Relaxed structures from a DFT study of gaseous WF6(PMe3); name: hexafluoro(trimethylphosphine)tungsten

They can include metastable forms and fragments. An ion may have rearranged or come apart. Learned potentials proposed many of the starting structures.

The neutral form of WF6(PMe3) (3 C, 6 F, 9 H, 1 P and 1 W atoms, singlet), relaxed in ωB97X-D3(BJ):
20
pbc="F F F"
W -1.129 -0.687 -1.636
F -0.593 -2.22 -0.678
F -2.375 -0.658 -0.224
F -2.735 -0.494 -2.567
F -1.223 1.185 -1.789
F -0.915 -1.916 -3.024
F 0.633 -0.306 -2.224
C -0.657 0.105 1.946
P 0.232 0.166 0.379
C 0.797 1.864 0.163
C 1.722 -0.827 0.609
H -1.542 0.753 1.887
H -0.008 0.43 2.772
H -0.998 -0.925 2.12
H 1.458 2.159 0.991
H 1.337 1.936 -0.791
H -0.072 2.535 0.119
H 1.434 -1.865 0.82
H 2.312 -0.806 -0.317
H 2.322 -0.429 1.442

The cation of WF6(PMe3) (3 C, 6 F, 9 H, 1 P and 1 W atoms, charge +1, doublet), relaxed in ωB97X-D3(BJ):
20
pbc="F F F"
W -0.554 -1.101 -3.179
F 0.106 -1.244 0.414
F -1.004 0.232 -1.862
F -1.512 -2.305 -2.206
F -1.049 0.016 -4.509
F -0.07 -2.436 -4.385
F 1.169 -0.932 -2.535
C -1.457 0.775 1.216
P 0.188 0.127 1.135
C 1.283 1.149 0.194
C 0.837 -0.221 2.748
H -1.837 0.913 0.194
H -1.431 1.743 1.741
H -2.101 0.076 1.77
H 1.416 2.106 0.722
H 2.257 0.646 0.092
H 0.846 1.325 -0.799
H 0.164 -0.913 3.276
H 1.835 -0.675 2.657
H 0.913 0.718 3.317

The anion of WF6(PMe3) (3 C, 6 F, 9 H, 1 P and 1 W atoms, charge -1, doublet), relaxed in ωB97X-D3(BJ):
20
pbc="F F F"
W -1.387 -2.04 1.248
F -2.628 -1.853 2.695
F -0.518 -3.424 2.206
F -0.175 -0.84 2.072
F -0.139 -2.219 -0.206
F -2.216 -0.618 0.29
F -2.601 -3.203 0.396
C 0.045 2.192 0.303
P 1.196 1.769 -1.066
C 0.079 0.75 -2.112
C 2.175 0.438 -0.26
H -0.457 1.303 0.711
H -0.716 2.898 -0.065
H 0.606 2.69 1.11
H -0.413 -0.047 -1.534
H 0.661 0.294 -2.929
H -0.689 1.397 -2.563
H 2.799 0.876 0.535
H 2.845 -0.021 -1.003
H 1.532 -0.342 0.173
